Relaxed structures from a DFT study of interstitial O in amorphous In-Ga-Zn oxide (In:Ga:Zn = 5:1:3)

They can include metastable forms and reference structures, such as a clean host or a free molecule. Learned potentials proposed many of the starting structures, and made any amorphous part.

A periodic cell (Ga8In40O97Zn24), relaxed in r2SCAN:
169
Lattice="12.9703 0 0 0 12.9703 0 0 0 12.9703" pbc="T T T"
O 11.728 9.649 0.049
In 3.68 5.064 0.13
O 7.71 1 0.237
O 3.329 9.586 0.235
O 3.373 2.902 0.268
O 10.865 3.472 0.259
O 12.804 12.135 0.576
O 5.517 12.044 0.706
In 6.205 2.856 0.77
Zn 0.85 0.718 0.904
In 9.211 2.275 0.891
O 9.19 11.286 0.898
O 0.902 7.778 0.996
O 5.616 4.911 1.155
O 9.783 8.026 1.245
O 0.766 2.597 1.524
O 5.233 7.707 1.484
In 7.443 12.296 1.472
In 7.312 6.134 1.594
In 11.041 12.206 1.593
Zn 12.135 3.688 1.838
O 12.255 5.662 1.752
O 6.631 8.161 1.77
O 9.288 5.434 1.863
In 12.757 9.404 1.872
O 10.494 1.125 2
O 2.53 0.423 2.151
O 3.038 4.989 2.208
Zn 3.108 9.371 2.182
O 5.097 1.874 2.306
In 2.882 2.702 2.32
O 7.788 3.012 2.331
In 9.213 9.693 2.32
In 4.448 12.546 2.377
O 1.47 10.352 2.469
In 1.21 6.369 2.623
In 10.638 6.835 2.834
O 11.109 10.548 2.895
O 7.435 10.602 2.941
O 2.888 7.601 3.12
In 4.669 6.04 3.202
O 7.926 0.296 3.274
O 4.384 10.513 3.252
O 12.417 7.902 3.394
Zn 6.001 9.314 3.416
In 1.399 12.11 3.422
O 11.118 3.409 3.543
O 12.476 12.888 3.541
In 9.031 4.256 3.63
O 6.867 5.678 3.632
Zn 11.252 1.508 3.794
In 6.696 1.884 3.823
O 9.182 8.242 3.801
O 0.848 4.846 4.028
O 5.229 12.961 4.283
O 2.79 2.693 4.402
O 5.297 7.811 4.493
Zn 12.018 4.719 4.711
O 10.209 5.751 4.666
In 7.824 11.813 4.713
O 8.286 2.977 5.019
Ga 2.249 4.342 5.098
O 3.75 5.472 5.104
In 11.575 11.694 5.06
O 2.596 12.334 5.097
Zn 6.952 6.924 5.166
In 3.17 7.837 5.169
Ga 12.747 8.471 5.153
O 0.202 10.27 5.154
Ga 9.498 8.951 5.434
In 4.589 11.177 5.385
In 3.841 1.214 5.467
O 9.655 10.825 5.485
O 10.844 0.774 5.576
O 1.114 7.349 5.626
O 6.568 10.375 5.557
O 5.731 2.286 5.676
O 11.106 8.294 6.075
O 3.157 9.783 6.081
Zn 9.351 1.908 6.319
Zn 6.982 3.783 6.284
O 8.158 0.076 6.4
O 8.104 8.093 6.386
O 12.175 5.3 6.549
In 1.57 11.217 6.587
O 6.549 5.606 6.661
In 10.467 6.423 6.835
O 1.753 4.362 6.903
O 12.704 12.121 6.972
O 5.064 12.509 7.018
O 3.328 7.203 7.176
Ga 7.073 9.533 7.15
In 6.527 1.01 7.297
Zn 11.844 0.999 7.348
O 2.906 1.194 7.254
In 4.51 5.561 7.271
Zn 9.291 11.896 7.445
O 7.847 2.597 7.588
In 1.281 6.428 7.599
O 10.654 2.71 7.751
Zn 2.577 2.912 7.99
O 4.445 3.677 8.019
In 12.458 3.801 7.951
O 5.532 9.396 8.036
O 9.228 5.394 8.095
In 3.367 9.09 8.128
O 8.503 10.295 8.094
O 0.425 1.999 8.17
O 1.182 8.523 8.222
O 2.699 11.258 8.406
O 10.614 12.732 8.54
In 7.348 6.132 8.622
In 3.911 0.089 8.728
Zn 12.239 11.548 8.749
O 10.953 7.563 8.877
In 9.043 3.383 9.112
O 12.764 5.487 9.141
O 5.352 6.674 9.074
O 5.828 1.125 9.289
O 2.443 5.626 9.395
In 9.589 9.068 9.364
O 7.772 7.924 9.63
In 5.223 3.163 9.844
O 7.149 4.3 9.768
In 12.864 8.474 9.792
Zn 5.666 8.608 9.785
O 11.497 10.085 9.78
O 3.073 1.829 9.885
Zn 10.979 5.989 9.958
O 0.588 12.178 10.126
Ga 10.337 0.475 10.243
In 0.823 1.369 10.158
O 8.848 1.534 10.245
O 3.683 9.14 10.174
Zn 3.969 6.273 10.348
In 2.458 10.869 10.52
O 10.197 4.38 10.633
Ga 1.102 5.304 10.61
O 11.758 1.476 10.678
O 0.489 3.495 10.867
O 4.011 12.223 10.973
In 7.127 0.798 11.107
O 0.563 7.072 11.172
O 7.224 11.725 11.245
O 4.835 4.689 11.284
O 0.957 9.737 11.305
Zn 11.577 3.194 11.412
O 9.271 9.195 11.513
O 10.459 12.139 11.518
Zn 6.766 4.915 11.606
Zn 7.653 8.091 11.628
In 12.37 11.208 11.686
O 5.572 2.034 11.807
O 5.996 9.126 11.763
In 3.632 1.217 11.881
Zn 5.486 11.146 11.901
Zn 8.904 11.11 11.9
O 10.951 6.659 12.001
O 1.588 1.109 12.132
O 3.631 7.009 12.166
Zn 1.902 8.289 12.332
O 1.574 5.127 12.535
O 7.774 6.386 12.456
In 9.595 5.122 12.644
Ga 10.529 8.361 12.595
Zn 1.349 3.172 12.668
O 7.964 3.691 12.655
Ga 4.64 8.418 12.776
Zn 12.86 6.37 12.948

A periodic cell (Ga8In40O97Zn24), relaxed in HSE06:
169
Lattice="12.9703 0 0 0 12.9703 0 0 0 12.9703" pbc="T T T"
O 11.752 9.638 0.05
In 3.715 5.041 0.086
O 7.712 0.976 0.24
O 3.379 2.896 0.25
O 10.885 3.469 0.272
O 3.341 9.545 0.263
O 12.784 12.173 0.552
In 6.27 2.771 0.735
O 5.55 12.007 0.75
O 5.746 4.824 0.835
Zn 0.899 0.714 0.88
In 9.242 2.243 0.857
O 9.193 11.275 0.908
O 0.904 7.78 1.002
O 9.829 8.037 1.263
O 0.81 2.603 1.519
O 5.229 7.625 1.478
In 7.463 12.282 1.494
In 7.274 6.08 1.609
In 11.051 12.186 1.591
Zn 12.181 3.691 1.82
O 12.266 5.665 1.766
O 6.57 8.119 1.807
O 9.261 5.431 1.891
In 12.745 9.386 1.888
O 10.449 1.077 2.021
O 2.543 0.424 2.161
O 3.131 5.029 2.171
Zn 3.081 9.4 2.198
O 5.127 1.885 2.286
In 2.917 2.726 2.296
O 7.837 2.993 2.324
In 9.23 9.682 2.333
In 4.455 12.562 2.369
O 1.435 10.373 2.469
In 1.207 6.388 2.615
In 10.63 6.828 2.839
O 11.114 10.537 2.879
O 7.47 10.586 2.964
O 2.838 7.635 3.175
O 7.858 0.278 3.303
In 4.584 6.159 3.263
O 4.368 10.541 3.258
O 12.414 7.891 3.408
Zn 5.984 9.344 3.415
In 1.408 12.123 3.422
O 11.198 3.364 3.537
In 9.173 4.153 3.591
O 6.658 5.713 3.581
O 12.479 12.85 3.56
Zn 11.274 1.463 3.794
In 6.705 1.916 3.809
O 9.199 8.228 3.801
O 0.888 4.875 4.012
O 5.154 0.021 4.278
O 2.82 2.741 4.366
O 5.236 7.894 4.547
O 10.239 5.708 4.634
Zn 12.065 4.72 4.698
In 7.849 11.805 4.734
O 8.31 2.999 5.01
Ga 2.257 4.361 5.113
O 3.72 5.52 5.144
In 11.579 11.68 5.085
O 2.554 12.344 5.112
Zn 6.874 6.933 5.158
In 3.116 7.883 5.222
Ga 12.715 8.447 5.174
O 0.169 10.239 5.189
In 3.831 1.251 5.432
Ga 9.475 8.933 5.439
In 4.567 11.213 5.383
O 9.662 10.807 5.474
O 10.837 0.758 5.581
O 5.748 2.294 5.65
O 6.545 10.437 5.577
O 1.085 7.35 5.684
O 11.068 8.243 6.079
O 3.147 9.819 6.106
Zn 9.343 1.914 6.34
Zn 6.996 3.799 6.272
O 8.045 8.123 6.349
O 8.154 0.076 6.42
O 12.15 5.24 6.546
In 1.549 11.216 6.586
O 6.547 5.62 6.66
In 10.475 6.374 6.833
O 1.747 4.37 6.906
O 12.69 12.097 6.981
O 5.052 12.532 7.014
Ga 7.055 9.554 7.145
O 2.927 1.266 7.211
O 3.33 7.237 7.207
In 6.513 1.022 7.272
Zn 11.827 0.987 7.349
In 4.522 5.606 7.265
Zn 9.268 11.894 7.478
O 7.819 2.612 7.602
In 1.301 6.431 7.638
O 10.632 2.715 7.77
Zn 2.615 2.959 8.01
O 4.472 3.732 8.023
In 12.45 3.784 7.962
O 9.196 5.392 8.059
In 3.372 9.125 8.146
O 5.531 9.425 8.053
O 8.515 10.266 8.09
O 0.386 1.981 8.176
O 1.198 8.527 8.254
O 2.675 11.302 8.403
In 7.346 6.133 8.638
O 10.607 12.73 8.551
In 3.88 0.125 8.682
Zn 12.224 11.547 8.768
O 10.956 7.554 8.892
In 9.037 3.392 9.122
O 12.77 5.472 9.128
O 5.363 6.695 9.064
O 5.812 1.144 9.261
O 2.426 5.629 9.389
In 9.593 9.045 9.369
O 7.783 7.913 9.639
O 3.014 1.794 9.838
In 5.326 3.189 9.794
O 7.182 4.335 9.819
In 12.873 8.488 9.8
Zn 5.668 8.626 9.794
O 11.495 10.066 9.785
Zn 11.019 6 9.995
O 0.567 12.18 10.142
Ga 10.333 0.475 10.248
In 0.798 1.364 10.156
O 8.833 1.518 10.228
O 3.687 9.2 10.176
Zn 3.975 6.248 10.318
In 2.45 10.907 10.509
O 10.207 4.387 10.624
Ga 1.1 5.305 10.612
O 11.746 1.473 10.698
O 0.484 3.5 10.867
O 3.999 12.238 10.996
In 7.126 0.774 11.088
O 4.79 4.649 11.203
O 0.549 7.072 11.164
O 0.972 9.754 11.299
O 7.217 11.719 11.25
Zn 11.573 3.201 11.407
O 9.281 9.178 11.518
O 10.456 12.12 11.5
Zn 7.661 8.065 11.634
Zn 6.712 4.889 11.722
In 12.368 11.201 11.692
In 3.634 1.257 11.811
O 5.589 2.013 11.778
O 5.996 9.1 11.782
Zn 5.475 11.148 11.918
Zn 8.902 11.096 11.906
O 10.955 6.645 12.032
O 1.605 1.124 12.109
O 3.65 6.991 12.139
Zn 1.908 8.298 12.329
O 1.59 5.131 12.523
O 7.807 6.373 12.489
O 8.05 3.624 12.621
Ga 10.541 8.357 12.602
Zn 1.37 3.175 12.654
In 9.592 5.106 12.65
Ga 4.644 8.384 12.787
Zn 12.87 6.368 12.952

A periodic cell (Ga8In40O97Zn24, charge -1, net moment 1 μB), relaxed in r2SCAN:
169
Lattice="12.9703 0 0 0 12.9703 0 0 0 12.9703" pbc="T T T"
Ga 4.732 8.359 0.04
In 3.674 5.057 0.138
O 7.701 0.962 0.235
O 3.368 2.897 0.279
O 10.833 3.473 0.256
O 3.369 9.532 0.31
O 12.741 12.251 0.528
O 5.469 12.046 0.686
In 6.187 2.891 0.774
Zn 0.831 0.765 0.91
In 9.187 2.251 0.886
O 9.196 11.285 0.915
O 0.887 7.777 1.005
O 7.909 8.39 0.992
O 5.6 4.96 1.181
O 10.451 8.195 1.39
In 7.408 12.245 1.438
O 0.765 2.63 1.526
In 7.235 6.373 1.51
In 11.031 12.201 1.622
O 5.518 7.794 1.657
Zn 12.102 3.673 1.84
O 9.224 5.564 1.814
O 12.272 5.631 1.757
In 12.579 9.31 1.866
O 10.483 1.132 1.999
O 2.502 0.429 2.149
O 3.021 4.992 2.218
Zn 2.929 9.378 2.199
O 5.086 1.881 2.305
In 2.875 2.716 2.337
O 7.762 2.997 2.316
In 9.143 9.633 2.284
O 1.293 10.349 2.408
In 4.417 12.555 2.362
In 1.194 6.362 2.645
In 10.681 6.773 2.898
O 7.293 10.523 2.898
O 11.044 10.575 2.954
O 2.875 7.607 3.125
Zn 5.799 9.232 3.14
O 7.913 0.238 3.243
In 4.682 6.083 3.151
O 4.261 10.527 3.23
In 1.369 12.086 3.398
O 11.054 3.436 3.519
O 12.473 7.837 3.462
O 12.465 12.911 3.538
In 8.869 4.372 3.582
O 6.942 5.773 3.583
Zn 11.209 1.536 3.786
In 6.702 1.844 3.813
O 9.175 8.218 3.799
O 0.828 4.837 4.058
O 5.23 12.941 4.257
O 2.795 2.698 4.419
O 5.298 7.838 4.48
Zn 11.977 4.666 4.726
O 10.158 5.733 4.696
In 7.781 11.754 4.674
O 8.257 3.007 4.98
In 11.557 11.686 5.025
Ga 2.26 4.362 5.098
O 3.768 5.489 5.079
O 2.585 12.325 5.064
Zn 6.957 6.974 5.165
In 3.187 7.815 5.178
Ga 12.77 8.458 5.193
O 0.198 10.263 5.173
In 4.592 11.149 5.35
Ga 9.499 8.946 5.42
In 3.839 1.19 5.469
O 9.634 10.82 5.49
O 10.825 0.789 5.56
O 6.559 10.401 5.631
O 5.725 2.271 5.661
O 1.138 7.342 5.674
O 11.105 8.291 6.077
O 3.161 9.775 6.075
O 8.139 0.071 6.343
Zn 9.332 1.925 6.275
Zn 6.964 3.785 6.278
O 8.115 8.11 6.409
O 12.146 5.284 6.547
In 1.573 11.228 6.574
O 6.558 5.62 6.656
In 10.454 6.429 6.847
O 1.777 4.399 6.907
O 12.706 12.153 6.936
O 5.024 12.541 6.972
O 2.861 1.182 7.243
O 3.359 7.202 7.186
Ga 7.086 9.548 7.194
In 6.531 0.994 7.279
Zn 11.837 1.019 7.319
In 4.527 5.555 7.286
Zn 9.283 11.902 7.396
O 7.851 2.585 7.554
In 1.312 6.44 7.636
O 10.639 2.719 7.741
Zn 2.551 2.91 7.951
O 4.432 3.656 7.991
In 12.423 3.823 7.978
O 9.214 5.403 8.107
In 3.401 9.092 8.119
O 5.554 9.389 8.091
O 8.51 10.324 8.128
O 0.421 2.035 8.158
O 1.201 8.536 8.236
O 2.716 11.265 8.38
O 10.605 12.75 8.494
In 7.349 6.162 8.65
In 3.904 0.102 8.712
Zn 12.225 11.56 8.703
O 10.951 7.567 8.886
In 9.02 3.383 9.098
O 12.772 5.509 9.149
O 5.351 6.66 9.091
O 5.825 1.106 9.272
O 2.46 5.659 9.431
In 9.585 9.069 9.382
O 7.114 4.271 9.717
O 7.763 7.947 9.689
O 11.514 10.101 9.737
In 5.18 3.139 9.83
In 12.885 8.506 9.809
O 3.083 1.838 9.883
Zn 5.678 8.6 9.853
Zn 10.972 6.004 9.981
In 0.816 1.396 10.146
O 0.597 12.211 10.07
Ga 10.315 0.486 10.197
O 8.814 1.526 10.213
O 3.677 9.125 10.163
Zn 3.983 6.317 10.4
In 2.478 10.869 10.479
O 11.739 1.493 10.635
O 10.183 4.378 10.621
Ga 1.102 5.326 10.622
O 0.471 3.512 10.872
O 4.013 12.221 10.964
In 7.115 0.776 11.117
O 0.569 7.098 11.192
O 4.808 4.66 11.278
O 0.997 9.77 11.297
O 7.216 11.701 11.285
Zn 11.554 3.193 11.416
O 9.336 9.196 11.527
O 10.442 12.149 11.459
Zn 6.746 4.863 11.556
In 12.399 11.299 11.645
O 5.561 2.021 11.807
Zn 7.68 8.157 11.784
O 5.948 9.108 11.817
In 3.627 1.205 11.887
Zn 5.462 11.092 11.904
Zn 8.923 11.105 11.914
O 10.94 6.652 12.001
O 1.581 1.126 12.121
O 3.709 7.014 12.246
O 7.753 6.306 12.338
Zn 1.938 8.329 12.366
O 1.58 5.135 12.529
O 7.941 3.63 12.625
In 9.547 5.113 12.641
Ga 10.649 8.394 12.554
Zn 1.348 3.184 12.666
O 11.817 9.738 12.896
Zn 12.86 6.367 12.963

A periodic cell (Ga8In40O97Zn24, charge -1, net moment 1 μB), relaxed in HSE06:
169
Lattice="12.9703 0 0 0 12.9703 0 0 0 12.9703" pbc="T T T"
Zn 12.872 6.367 0.001
Ga 4.727 8.333 0.042
In 3.714 5.04 0.102
O 7.697 0.944 0.24
O 3.373 2.895 0.263
O 10.854 3.465 0.266
O 3.366 9.499 0.326
O 12.727 12.281 0.512
In 6.255 2.815 0.742
O 5.507 11.996 0.734
In 9.219 2.217 0.849
Zn 0.879 0.761 0.886
O 5.728 4.876 0.875
O 9.193 11.271 0.924
O 0.885 7.781 1.014
O 7.903 8.355 1.032
O 10.457 8.197 1.4
O 0.806 2.634 1.524
In 7.205 6.316 1.514
In 7.428 12.237 1.467
In 11.041 12.178 1.615
O 5.481 7.754 1.666
Zn 12.146 3.678 1.823
O 9.209 5.544 1.844
O 12.283 5.636 1.776
In 12.573 9.301 1.882
O 10.441 1.08 2.012
O 2.515 0.427 2.153
O 3.131 5.034 2.192
Zn 2.911 9.4 2.209
O 5.118 1.888 2.281
In 2.916 2.742 2.313
O 7.817 2.97 2.31
In 9.154 9.624 2.297
O 1.266 10.364 2.423
In 4.422 12.563 2.351
In 1.19 6.389 2.646
In 10.668 6.779 2.897
O 7.323 10.508 2.928
O 11.044 10.57 2.944
Zn 5.784 9.252 3.14
In 4.629 6.202 3.207
O 2.825 7.64 3.18
O 4.25 10.551 3.234
O 7.856 0.223 3.277
In 1.378 12.101 3.394
O 11.111 3.394 3.511
In 9.032 4.252 3.545
O 6.756 5.81 3.533
O 12.467 7.831 3.475
O 12.469 12.88 3.555
Zn 11.221 1.49 3.782
In 6.706 1.869 3.801
O 9.198 8.21 3.801
O 0.87 4.86 4.038
O 5.159 0 4.248
O 2.831 2.743 4.382
O 5.243 7.92 4.531
Zn 12.026 4.669 4.705
O 10.19 5.696 4.661
In 7.804 11.746 4.699
O 8.278 3.018 4.976
In 11.56 11.672 5.041
Ga 2.276 4.383 5.107
O 3.748 5.54 5.113
O 2.545 12.334 5.075
Zn 6.892 6.98 5.153
In 3.138 7.857 5.225
Ga 12.739 8.435 5.214
O 0.163 10.233 5.211
In 4.571 11.181 5.345
In 3.831 1.222 5.436
Ga 9.481 8.929 5.43
O 9.64 10.805 5.486
O 10.819 0.773 5.565
O 5.74 2.277 5.635
O 1.11 7.341 5.726
O 6.534 10.464 5.657
O 11.07 8.241 6.085
O 3.149 9.81 6.1
Zn 9.324 1.923 6.302
Zn 6.978 3.801 6.263
O 8.136 0.069 6.369
O 8.059 8.138 6.372
O 12.12 5.218 6.542
In 1.552 11.229 6.57
O 6.554 5.633 6.654
In 10.465 6.38 6.849
O 1.781 4.413 6.906
O 12.692 12.128 6.947
O 5.005 12.57 6.962
O 2.876 1.254 7.198
O 3.361 7.236 7.215
Ga 7.068 9.563 7.189
In 6.517 1.006 7.255
Zn 11.825 1.005 7.321
In 4.538 5.599 7.273
Zn 9.267 11.893 7.426
O 7.821 2.6 7.569
In 1.334 6.443 7.672
O 10.615 2.717 7.766
Zn 2.588 2.958 7.973
O 4.459 3.711 7.995
In 12.408 3.803 7.993
O 9.181 5.397 8.07
In 3.401 9.129 8.137
O 5.549 9.415 8.104
O 8.521 10.29 8.124
O 0.385 2.02 8.165
O 1.215 8.536 8.265
O 2.687 11.312 8.38
O 10.598 12.745 8.507
In 3.87 0.14 8.665
In 7.347 6.158 8.665
Zn 12.213 11.559 8.725
O 10.951 7.554 8.898
In 9.013 3.39 9.108
O 12.777 5.492 9.136
O 5.361 6.68 9.082
O 5.805 1.123 9.245
O 2.443 5.66 9.427
In 9.59 9.045 9.387
O 7.773 7.936 9.687
O 11.51 10.081 9.743
O 3.03 1.813 9.836
In 5.279 3.164 9.782
O 7.147 4.303 9.771
In 12.895 8.52 9.817
Zn 5.671 8.616 9.857
Zn 11.015 6.015 10.021
In 0.793 1.393 10.145
O 0.574 12.213 10.093
Ga 10.311 0.485 10.204
O 8.802 1.512 10.204
O 3.681 9.194 10.164
Zn 3.991 6.281 10.373
In 2.468 10.911 10.476
O 10.195 4.385 10.612
Ga 1.101 5.326 10.626
O 11.728 1.49 10.652
O 0.468 3.517 10.876
O 3.999 12.24 10.992
In 7.114 0.758 11.102
O 4.772 4.622 11.204
O 0.552 7.095 11.183
O 1.005 9.786 11.291
O 7.211 11.7 11.278
Zn 11.553 3.199 11.409
O 10.438 12.134 11.449
O 9.338 9.178 11.534
Zn 6.698 4.85 11.667
In 12.391 11.289 11.657
In 3.628 1.249 11.819
O 5.578 2.005 11.78
Zn 7.678 8.127 11.763
O 5.951 9.09 11.834
Zn 5.457 11.096 11.917
Zn 8.919 11.093 11.918
O 10.947 6.642 12.035
O 1.596 1.143 12.098
O 3.731 6.995 12.219
O 7.795 6.296 12.354
Zn 1.938 8.339 12.364
O 1.599 5.142 12.522
O 8.021 3.575 12.599
In 9.552 5.094 12.646
Ga 10.649 8.39 12.567
Zn 1.369 3.191 12.657
O 11.825 9.729 12.907

A periodic cell (Ga8In40O97Zn24, charge -2), relaxed in r2SCAN:
169
Lattice="12.9703 0 0 0 12.9703 0 0 0 12.9703" pbc="T T T"
Zn 12.712 6.491 0.027
Ga 4.753 8.369 0.04
In 3.686 5.062 0.147
O 7.71 0.943 0.242
O 3.392 2.888 0.295
O 10.812 3.47 0.26
O 3.385 9.537 0.319
O 12.75 12.23 0.508
O 8.391 8.354 0.718
O 5.47 12.032 0.686
In 6.178 2.939 0.792
Zn 0.807 0.761 0.902
In 9.182 2.233 0.898
O 9.185 11.265 0.894
O 0.918 7.781 0.998
O 5.622 5.021 1.189
In 7.413 12.213 1.429
O 0.766 2.618 1.53
In 7.344 6.572 1.464
O 5.572 7.824 1.646
O 10.793 8.192 1.587
In 11.011 12.163 1.56
Zn 12.103 3.666 1.836
O 9.26 5.587 1.817
O 12.314 5.607 1.754
In 12.588 9.301 1.837
O 10.504 1.106 1.976
O 2.515 0.427 2.125
O 3.031 4.983 2.223
Zn 2.931 9.372 2.203
O 5.099 1.889 2.312
In 2.876 2.714 2.339
O 7.765 2.994 2.318
In 9.179 9.57 2.264
O 1.288 10.338 2.419
In 4.43 12.563 2.36
In 1.22 6.355 2.635
O 7.328 10.484 2.886
In 10.767 6.725 2.979
O 11.015 10.632 2.997
In 4.741 6.1 3.094
O 2.906 7.604 3.118
Zn 5.808 9.243 3.139
O 7.91 0.217 3.234
O 4.266 10.534 3.225
In 1.383 12.093 3.376
O 11.076 3.426 3.52
O 7 5.84 3.54
O 12.589 7.792 3.513
In 8.822 4.419 3.57
O 12.506 12.938 3.558
Zn 11.228 1.525 3.761
In 6.712 1.828 3.816
O 9.153 8.185 3.812
O 0.848 4.835 4.071
O 5.234 12.939 4.256
O 2.813 2.697 4.42
O 5.315 7.855 4.474
O 10.182 5.693 4.735
In 7.808 11.722 4.658
Zn 12.009 4.601 4.767
O 8.25 3.026 4.969
O 3.823 5.504 5.03
In 11.554 11.68 4.988
O 2.598 12.326 5.044
Ga 2.31 4.386 5.072
Zn 6.961 6.985 5.164
In 3.213 7.793 5.177
Ga 12.806 8.443 5.222
O 0.19 10.257 5.213
In 4.593 11.142 5.344
Ga 9.501 8.92 5.427
O 10.811 0.791 5.542
In 3.845 1.185 5.475
O 9.641 10.799 5.515
O 6.557 10.404 5.628
O 5.728 2.258 5.662
O 1.17 7.336 5.732
O 11.111 8.255 6.072
O 3.154 9.774 6.073
O 8.131 0.065 6.321
Zn 9.316 1.917 6.254
Zn 6.958 3.78 6.284
O 8.103 8.116 6.423
O 12.179 5.208 6.595
O 6.525 5.611 6.639
In 1.579 11.254 6.56
O 1.946 4.466 6.896
In 10.496 6.394 6.879
O 12.723 12.198 6.921
O 5.011 12.535 6.974
O 2.84 1.154 7.238
O 3.384 7.204 7.193
Ga 7.07 9.551 7.199
In 6.529 0.976 7.283
Zn 11.843 1.034 7.29
In 4.485 5.511 7.272
Zn 9.29 11.901 7.372
O 7.845 2.569 7.545
In 1.324 6.423 7.667
O 10.612 2.685 7.758
Zn 2.519 2.892 7.924
O 4.434 3.613 7.99
In 12.323 3.817 8.13
O 9.178 5.365 8.056
In 3.376 9.092 8.122
O 5.53 9.406 8.091
O 8.482 10.349 8.124
O 0.439 2.086 8.159
O 1.197 8.507 8.288
O 2.686 11.265 8.388
O 10.605 12.751 8.472
In 7.328 6.153 8.622
In 3.892 0.09 8.72
Zn 12.245 11.581 8.68
O 10.932 7.546 8.877
In 8.993 3.392 9.098
O 5.331 6.642 9.09
O 12.744 5.53 9.197
O 5.814 1.088 9.275
In 9.581 9.073 9.329
O 2.43 5.674 9.467
O 7.743 7.94 9.627
O 7.09 4.26 9.704
O 11.528 10.114 9.678
In 5.162 3.117 9.832
In 12.855 8.499 9.84
Zn 5.657 8.581 9.837
O 3.073 1.819 9.889
Zn 10.971 6.077 10.1
O 0.576 12.209 10.101
Ga 10.304 0.503 10.162
In 0.81 1.397 10.153
O 8.798 1.538 10.201
O 3.645 9.135 10.168
Zn 3.977 6.307 10.406
In 2.43 10.864 10.492
O 11.718 1.544 10.553
O 10.181 4.401 10.616
Ga 1.086 5.334 10.675
O 0.447 3.519 10.886
O 3.977 12.214 10.976
In 7.115 0.791 11.135
O 0.478 7.075 11.236
O 4.777 4.64 11.273
O 0.962 9.748 11.344
O 7.188 11.72 11.27
Zn 11.536 3.197 11.435
O 9.314 9.271 11.389
Zn 6.708 4.853 11.544
O 10.418 12.204 11.456
In 12.322 11.238 11.638
Zn 7.678 8.181 11.729
O 5.555 2.023 11.817
O 5.937 9.116 11.79
In 3.621 1.201 11.9
Zn 5.445 11.094 11.888
Zn 8.906 11.118 11.879
O 1.57 1.159 12.126
O 10.797 6.728 12.082
O 3.721 7.026 12.249
O 7.689 6.295 12.283
Zn 1.963 8.309 12.374
O 1.618 5.133 12.533
O 7.926 3.606 12.612
In 9.495 5.106 12.644
Zn 1.357 3.201 12.679
Ga 10.28 8.422 12.776
O 11.599 9.777 12.914
